Relaxed structures from a DFT study of Cl on O's site in Ga2O3 (C2/m)

They can include metastable forms and reference structures, such as a clean host or a free molecule. Learned potentials proposed many of the starting structures, and made any amorphous part.

A periodic cell (ClGa68O101, charge +1), relaxed in HSE06:
170
Lattice="-3.3664 -4.563 -11.2802 -1.3865 -12.168 5.6401 -10.8923 6.084 -5.6401" pbc="T T T"
Ga -13.557 1.525 -15.262
O -13.103 -4.565 -13.482
O -13.121 -1.516 -13.485
O -13.115 1.518 -13.485
Ga -10.206 -3.057 -12.927
Ga -10.209 -0.013 -12.934
O -9.215 -4.59 -12.639
O -9.22 -1.535 -12.641
Ga -13.455 -6.078 -12.319
Ga -13.449 -3.034 -12.336
Ga -13.452 0.001 -12.326
O -5.399 -4.568 -11.666
O -11.538 -6.081 -11.642
O -11.568 -3.037 -11.648
O -11.556 -0.004 -11.642
O -7.441 -6.086 -11.041
O -13.614 -7.599 -10.914
O -13.619 -4.571 -10.916
O -7.466 -3.063 -10.913
O -13.61 -1.519 -10.918
Ga -5.535 -6.086 -10.255
Ga -11.705 -10.655 -10.231
Ga -11.766 -7.627 -10.232
Ga -11.768 -4.541 -10.234
Ga -5.565 -3.043 -10.249
Ga -11.716 -1.515 -10.237
Ga -11.721 1.517 -10.237
Ga -9.003 -6.084 -10.128
O -9.848 -7.654 -9.946
O -3.638 -6.083 -9.93
O -9.851 -4.517 -9.945
O -9.799 -1.527 -9.897
O -9.811 1.512 -9.906
Ga -8.791 -9.134 -9.597
Ga -8.795 -3.037 -9.602
Ga -8.817 -0.002 -9.622
O -12.048 -12.17 -9.069
O -12.061 -9.139 -9.068
O -5.857 -7.61 -9.092
O -12.036 -6.085 -9.079
O -5.858 -4.56 -9.096
O -12.07 -3.031 -9.07
O -5.917 -1.529 -9.077
O -12.06 0 -9.075
O -12.038 3.045 -9.085
Cl -8.047 -6.085 -8.063
O -8.344 0.027 -7.852
O -8.347 -12.201 -7.848
O -8.374 -9.154 -7.807
O -8.376 -3.017 -7.813
Ga -5.46 -13.693 -7.3
Ga -5.464 -10.653 -7.297
Ga -11.59 -9.142 -7.3
Ga -5.452 -7.617 -7.296
Ga -11.585 -6.086 -7.306
Ga -5.448 -4.549 -7.302
Ga -11.598 -3.029 -7.302
Ga -5.454 -1.516 -7.305
Ga -11.6 0.008 -7.301
Ga -11.579 3.046 -7.31
O -4.472 -12.172 -7.011
O -10.602 -10.661 -6.999
O -4.471 -9.136 -7.001
O -10.582 -7.61 -7.027
O -4.487 -6.083 -6.996
O -10.588 -4.559 -7.029
O -4.464 -3.033 -7.006
O -10.607 -1.511 -7.003
O -10.601 1.523 -7.016
O -10.588 4.564 -7.026
Ga -8.696 -13.713 -6.68
Ga -8.687 -10.71 -6.687
Ga -2.543 -3.039 -6.699
Ga -8.69 -1.463 -6.692
Ga -8.692 1.535 -6.673
Ga -8.748 -7.765 -6.506
Ga -8.754 -4.407 -6.514
O -6.803 -13.702 -6.005
O -6.806 -10.656 -5.994
O -12.931 -9.126 -6.011
O -6.812 -7.632 -5.983
O -12.922 -6.083 -6.014
O -6.811 -4.535 -5.99
O -6.802 -1.516 -6.009
O -6.795 1.522 -5.996
O -8.855 -12.182 -5.275
O -8.863 -6.082 -5.303
O -2.712 -4.561 -5.282
O -2.697 -1.518 -5.301
O -8.853 0.011 -5.281
O -8.844 3.041 -5.267
O -8.864 -9.172 -5.209
O -8.868 -2.998 -5.22
Ga -6.965 -12.176 -4.587
Ga -6.938 -9.145 -4.556
Ga -13.094 -7.605 -4.605
Ga -6.948 -6.084 -4.576
Ga -6.935 -3.029 -4.585
Ga -6.954 0.017 -4.609
Ga -6.96 3.041 -4.58
O -5.039 -15.209 -4.283
O -5.054 -12.17 -4.271
O -5.039 -9.125 -4.26
O -11.171 -7.608 -4.29
O -5.045 -6.087 -4.27
O -11.172 -4.559 -4.287
O -5.038 -3.042 -4.269
O -11.197 -1.507 -4.261
O -5.045 0.001 -4.276
O -11.178 1.517 -4.277
Ga -4.07 -13.688 -3.981
Ga -4.068 -10.652 -3.974
Ga -4.048 -7.604 -3.973
Ga -10.204 -6.084 -3.968
Ga -4.054 -4.568 -3.992
Ga -4.046 -1.517 -4.024
Ga -10.193 0.003 -3.978
Ga -10.197 3.039 -3.982
Ga -10.232 -9.141 -3.932
Ga -10.232 -3.024 -3.936
O -7.313 -1.51 -3.466
O -7.29 -10.658 -3.422
O -7.303 -7.602 -3.429
O -7.293 -4.556 -3.431
O -7.293 1.514 -3.425
O -3.561 -1.525 -2.266
O -3.59 -13.688 -2.215
O -3.592 -10.648 -2.207
O -9.731 -9.12 -2.183
O -3.6 -7.601 -2.198
O -9.731 -6.084 -2.206
O -3.599 -4.575 -2.216
O -9.731 -3.035 -2.185
O -3.597 1.519 -2.222
Ga -6.838 -7.6 -1.651
Ga -6.877 -1.518 -1.711
Ga -6.834 -10.647 -1.647
Ga -6.838 -4.552 -1.648
O -5.846 -12.169 -1.37
O -5.849 -9.122 -1.373
O -5.853 -6.075 -1.365
O -11.982 -4.56 -1.383
O -5.852 -3.016 -1.368
Ga -3.928 -12.169 -1.057
Ga -3.9 -3.045 -1.112
Ga -3.898 -0.008 -1.115
Ga -3.934 -9.126 -1.049
Ga -10.068 -7.598 -1.029
Ga -3.942 -6.085 -1.037
Ga -10.075 -4.569 -1.044
O -2.041 -9.127 -0.364
O -8.18 -7.601 -0.354
O -2.051 -6.078 -0.361
O -8.195 -4.568 -0.365
O -2.035 -3.039 -0.382
O -4.092 -10.649 0.356
O -4.099 -7.606 0.365
O -10.233 -6.082 0.363
O -4.099 -4.546 0.369
Ga -2.205 -10.644 1.038
Ga -2.2 -4.568 1.038
Ga -2.217 -7.6 1.052
O -6.433 -9.128 1.366
O -6.424 -6.083 1.386
Ga -5.443 -10.645 1.641
Ga -5.445 -7.611 1.659
O -2.525 -12.167 2.191
O -2.536 -9.129 2.201
O -2.561 -6.08 2.209
Ga -2.068 -12.169 3.966

A periodic cell (ClGa68O101, charge +1), relaxed in DD-r2SCAN (26.5% exact exchange):
170
Lattice="-3.3153 -4.5262 -11.2031 -1.3831 -12.0698 5.6015 -10.7797 6.0349 -5.6015" pbc="T T T"
Ga -13.397 1.512 -15.156
O -12.946 -4.53 -13.388
O -12.966 -1.504 -13.392
O -12.96 1.506 -13.392
Ga -10.09 -3.033 -12.837
Ga -10.095 -0.013 -12.845
O -9.104 -4.555 -12.552
O -9.108 -1.523 -12.556
Ga -13.298 -3.01 -12.25
Ga -13.304 -6.029 -12.232
Ga -13.302 0.001 -12.24
O -11.403 -6.032 -11.555
O -5.324 -4.53 -11.582
O -11.436 -3.012 -11.564
O -11.424 -0.004 -11.558
O -7.351 -6.037 -10.962
O -13.468 -7.536 -10.842
O -13.474 -4.534 -10.844
O -7.378 -3.04 -10.841
O -13.465 -1.506 -10.846
Ga -11.577 -10.569 -10.16
Ga -11.639 -7.567 -10.16
Ga -5.469 -6.037 -10.183
Ga -11.642 -4.502 -10.162
Ga -5.494 -3.019 -10.178
Ga -11.589 -1.502 -10.166
Ga -11.594 1.505 -10.166
Ga -8.907 -6.035 -10.067
O -9.74 -7.596 -9.876
O -3.588 -6.033 -9.859
O -9.744 -4.477 -9.875
O -9.692 -1.515 -9.825
O -9.703 1.499 -9.834
Ga -8.712 -0.003 -9.554
Ga -8.685 -9.061 -9.529
Ga -8.69 -3.012 -9.534
O -11.926 -12.072 -9.005
O -11.941 -9.066 -9.004
O -5.788 -7.55 -9.027
O -11.914 -6.035 -9.016
O -5.79 -4.522 -9.031
O -11.949 -3.005 -9.006
O -5.853 -1.518 -9.014
O -11.938 0 -9.011
O -11.916 3.02 -9.021
Cl -7.96 -6.036 -8.011
O -8.246 -12.101 -7.792
O -8.273 -9.08 -7.752
O -8.275 -2.993 -7.758
O -8.243 0.026 -7.796
Ga -11.468 -6.037 -7.255
Ga -11.482 -3.004 -7.251
Ga -5.394 -1.503 -7.254
Ga -11.461 3.022 -7.259
Ga -5.4 -13.583 -7.249
Ga -5.404 -10.568 -7.247
Ga -11.473 -9.069 -7.249
Ga -5.39 -7.557 -7.243
Ga -5.386 -4.511 -7.25
Ga -11.482 0.008 -7.25
O -4.415 -12.074 -6.965
O -10.487 -10.575 -6.953
O -4.413 -9.064 -6.954
O -10.47 -7.549 -6.979
O -10.476 -4.522 -6.981
O -4.406 -3.007 -6.957
O -10.492 -1.499 -6.956
O -10.486 1.51 -6.97
O -10.472 4.527 -6.979
O -4.429 -6.034 -6.949
Ga -2.504 -3.014 -6.65
Ga -8.599 -13.601 -6.633
Ga -8.592 -10.622 -6.637
Ga -8.595 -1.452 -6.643
Ga -8.595 1.523 -6.626
Ga -8.653 -7.701 -6.463
Ga -8.658 -4.373 -6.471
O -6.725 -13.591 -5.959
O -12.796 -9.053 -5.964
O -12.787 -6.033 -5.967
O -6.723 -1.504 -5.963
O -6.729 -10.57 -5.948
O -6.735 -7.571 -5.939
O -6.733 -4.499 -5.945
O -6.717 1.51 -5.95
O -8.771 -6.033 -5.269
O -2.664 -1.505 -5.265
O -8.764 -12.085 -5.24
O -8.773 -9.1 -5.177
O -2.679 -4.523 -5.248
O -8.777 -2.973 -5.187
O -8.761 0.011 -5.247
O -8.753 3.017 -5.234
Ga -6.892 -12.079 -4.554
Ga -12.963 -7.544 -4.572
Ga -6.864 -3.004 -4.554
Ga -6.881 0.017 -4.577
Ga -6.867 -9.072 -4.525
Ga -6.876 -6.034 -4.544
Ga -6.888 3.016 -4.548
O -4.984 -15.086 -4.251
O -11.059 -7.547 -4.257
O -11.059 -4.521 -4.253
O -5.001 -12.071 -4.237
O -4.986 -9.05 -4.226
O -4.992 -6.038 -4.236
O -4.985 -3.017 -4.235
O -11.085 -1.494 -4.227
O -4.991 0.001 -4.241
O -11.066 1.504 -4.244
Ga -4.019 -13.577 -3.951
Ga -4.004 -4.531 -3.963
Ga -3.996 -1.505 -3.993
Ga -10.089 3.015 -3.953
Ga -4.018 -10.566 -3.945
Ga -10.123 -9.069 -3.903
Ga -3.997 -7.543 -3.944
Ga -10.094 -6.035 -3.939
Ga -10.122 -2.999 -3.907
Ga -10.083 0.003 -3.948
O -7.223 -10.572 -3.396
O -7.236 -7.54 -3.405
O -7.225 -4.518 -3.406
O -7.247 -1.497 -3.442
O -7.225 1.502 -3.399
O -3.543 -13.577 -2.198
O -3.545 -10.561 -2.191
O -9.626 -9.046 -2.168
O -3.553 -7.54 -2.182
O -9.626 -6.035 -2.19
O -3.553 -4.538 -2.2
O -9.625 -3.01 -2.169
O -3.516 -1.513 -2.247
O -3.551 1.508 -2.206
Ga -6.816 -1.506 -1.701
Ga -6.771 -10.561 -1.635
Ga -6.776 -7.538 -1.64
Ga -6.775 -4.515 -1.635
O -5.785 -12.071 -1.361
O -5.789 -9.048 -1.365
O -5.793 -6.026 -1.357
O -11.863 -4.523 -1.376
O -5.792 -2.99 -1.358
Ga -3.859 -3.021 -1.1
Ga -3.856 -0.007 -1.103
Ga -3.887 -12.07 -1.047
Ga -3.893 -9.052 -1.04
Ga -9.969 -7.537 -1.02
Ga -3.901 -6.036 -1.028
Ga -9.976 -4.532 -1.035
O -2.019 -9.052 -0.356
O -2.028 -6.029 -0.354
O -8.114 -4.531 -0.357
O -2.011 -3.015 -0.374
O -8.098 -7.54 -0.347
O -4.056 -10.563 0.351
O -4.063 -7.544 0.361
O -10.138 -6.033 0.358
O -4.063 -4.508 0.364
Ga -2.186 -10.558 1.032
Ga -2.199 -7.539 1.046
Ga -2.181 -4.532 1.031
O -6.377 -9.054 1.361
O -6.368 -6.034 1.38
Ga -5.388 -10.559 1.632
Ga -5.391 -7.55 1.65
O -2.512 -12.069 2.178
O -2.524 -9.056 2.188
O -2.548 -6.03 2.195
Ga -2.059 -12.071 3.941

A periodic cell (ClGa68O101, charge +1), relaxed in r2SCAN:
170
Lattice="-3.3555 -4.5596 -11.2827 -1.3864 -12.1589 5.6413 -10.8701 6.0794 -5.6413" pbc="T T T"
Ga -13.52 1.524 -15.261
O -13.054 -4.563 -13.482
O -13.074 -1.515 -13.487
O -13.069 1.517 -13.486
Ga -10.185 -3.055 -12.931
Ga -10.189 -0.013 -12.938
O -9.19 -4.587 -12.643
O -9.195 -1.534 -12.647
Ga -13.423 -6.074 -12.321
Ga -13.416 -3.033 -12.338
Ga -13.421 0.001 -12.328
O -5.38 -4.565 -11.661
O -11.508 -6.077 -11.635
O -11.539 -3.034 -11.643
O -11.526 -0.004 -11.638
O -7.422 -6.082 -11.042
O -13.588 -7.592 -10.922
O -13.593 -4.567 -10.923
O -7.449 -3.063 -10.92
O -13.583 -1.518 -10.926
Ga -5.521 -6.082 -10.254
Ga -11.679 -10.647 -10.232
Ga -11.743 -7.622 -10.231
Ga -11.746 -4.536 -10.233
Ga -5.549 -3.041 -10.249
Ga -11.691 -1.513 -10.238
Ga -11.696 1.516 -10.237
Ga -8.99 -6.08 -10.136
O -9.83 -7.652 -9.939
O -3.627 -6.078 -9.927
O -9.833 -4.51 -9.938
O -9.779 -1.526 -9.893
O -9.79 1.51 -9.902
Ga -8.764 -9.128 -9.595
Ga -8.768 -3.034 -9.6
Ga -8.791 -0.003 -9.619
O -12.039 -12.161 -9.07
O -12.055 -9.133 -9.069
O -5.851 -7.606 -9.092
O -12.028 -6.08 -9.08
O -5.853 -4.555 -9.096
O -12.063 -3.027 -9.071
O -5.919 -1.528 -9.078
O -12.05 0 -9.076
O -12.029 3.042 -9.086
Cl -8.03 -6.081 -8.068
O -8.307 0.025 -7.851
O -8.31 -12.19 -7.847
O -8.338 -9.146 -7.807
O -8.339 -3.016 -7.813
Ga -5.451 -13.683 -7.303
Ga -5.456 -10.646 -7.301
Ga -11.571 -9.136 -7.304
Ga -5.441 -7.613 -7.297
Ga -11.567 -6.081 -7.308
Ga -5.436 -4.544 -7.303
Ga -11.58 -3.026 -7.305
Ga -5.445 -1.514 -7.308
Ga -11.58 0.008 -7.304
Ga -11.558 3.044 -7.314
O -4.458 -12.163 -7.016
O -10.578 -10.653 -7.005
O -4.457 -9.131 -7.005
O -10.561 -7.605 -7.032
O -4.472 -6.079 -7
O -10.566 -4.555 -7.034
O -4.449 -3.029 -7.008
O -10.582 -1.51 -7.008
O -10.575 1.521 -7.022
O -10.562 4.56 -7.032
Ga -8.675 -13.701 -6.681
Ga -8.667 -10.699 -6.686
Ga -2.533 -3.037 -6.699
Ga -8.67 -1.464 -6.692
Ga -8.67 1.533 -6.674
Ga -8.729 -7.755 -6.512
Ga -8.735 -4.408 -6.519
O -6.784 -13.691 -5.998
O -6.787 -10.648 -5.988
O -12.902 -9.12 -6.004
O -6.794 -7.626 -5.979
O -12.894 -6.078 -6.007
O -6.792 -4.533 -5.985
O -6.782 -1.515 -6.003
O -6.776 1.522 -5.99
O -8.839 -12.174 -5.28
O -8.847 -6.077 -5.308
O -2.707 -4.557 -5.288
O -2.693 -1.517 -5.305
O -8.836 0.011 -5.286
O -8.828 3.039 -5.274
O -8.848 -9.169 -5.217
O -8.852 -2.993 -5.227
Ga -6.951 -12.167 -4.586
Ga -6.926 -9.138 -4.556
Ga -13.069 -7.6 -4.603
Ga -6.934 -6.079 -4.576
Ga -6.922 -3.027 -4.585
Ga -6.939 0.017 -4.608
Ga -6.946 3.038 -4.579
O -5.028 -15.197 -4.279
O -5.044 -12.16 -4.266
O -5.029 -9.117 -4.255
O -11.151 -7.602 -4.286
O -5.036 -6.083 -4.264
O -11.151 -4.555 -4.282
O -5.029 -3.039 -4.262
O -11.176 -1.506 -4.256
O -5.035 0.001 -4.268
O -11.156 1.515 -4.272
Ga -4.055 -13.677 -3.976
Ga -4.055 -10.644 -3.971
Ga -4.033 -7.598 -3.97
Ga -10.178 -6.08 -3.964
Ga -4.04 -4.565 -3.989
Ga -4.032 -1.516 -4.019
Ga -10.166 0.002 -3.974
Ga -10.171 3.036 -3.979
Ga -10.206 -9.135 -3.929
Ga -10.206 -3.022 -3.933
O -7.316 -1.508 -3.465
O -7.292 -10.65 -3.421
O -7.305 -7.596 -3.429
O -7.295 -4.552 -3.43
O -7.294 1.513 -3.424
O -3.536 -1.524 -2.263
O -3.564 -13.677 -2.214
O -3.567 -10.639 -2.206
O -9.693 -9.113 -2.183
O -3.575 -7.595 -2.197
O -9.694 -6.08 -2.205
O -3.573 -4.572 -2.215
O -9.692 -3.033 -2.185
O -3.571 1.52 -2.221
Ga -6.83 -7.593 -1.654
Ga -6.869 -1.517 -1.713
Ga -6.825 -10.639 -1.649
Ga -6.83 -4.548 -1.65
O -5.832 -12.16 -1.373
O -5.835 -9.115 -1.376
O -5.839 -6.07 -1.369
O -11.956 -4.556 -1.388
O -5.838 -3.013 -1.369
Ga -3.919 -12.159 -1.056
Ga -3.89 -3.043 -1.11
Ga -3.887 -0.007 -1.113
Ga -3.925 -9.118 -1.048
Ga -10.047 -7.593 -1.029
Ga -3.933 -6.08 -1.036
Ga -10.054 -4.566 -1.044
O -2.035 -9.119 -0.356
O -2.043 -6.073 -0.354
O -8.176 -4.564 -0.357
O -2.026 -3.037 -0.374
O -8.16 -7.595 -0.347
O -4.088 -10.641 0.352
O -4.095 -7.6 0.361
O -10.216 -6.078 0.358
O -4.094 -4.541 0.364
Ga -2.202 -10.636 1.041
Ga -2.195 -4.565 1.039
Ga -2.214 -7.594 1.054
O -6.424 -9.121 1.374
O -6.415 -6.078 1.392
Ga -5.428 -10.637 1.646
Ga -5.43 -7.605 1.664
O -2.538 -12.158 2.193
O -2.55 -9.123 2.203
O -2.574 -6.075 2.21
Ga -2.069 -12.16 3.966
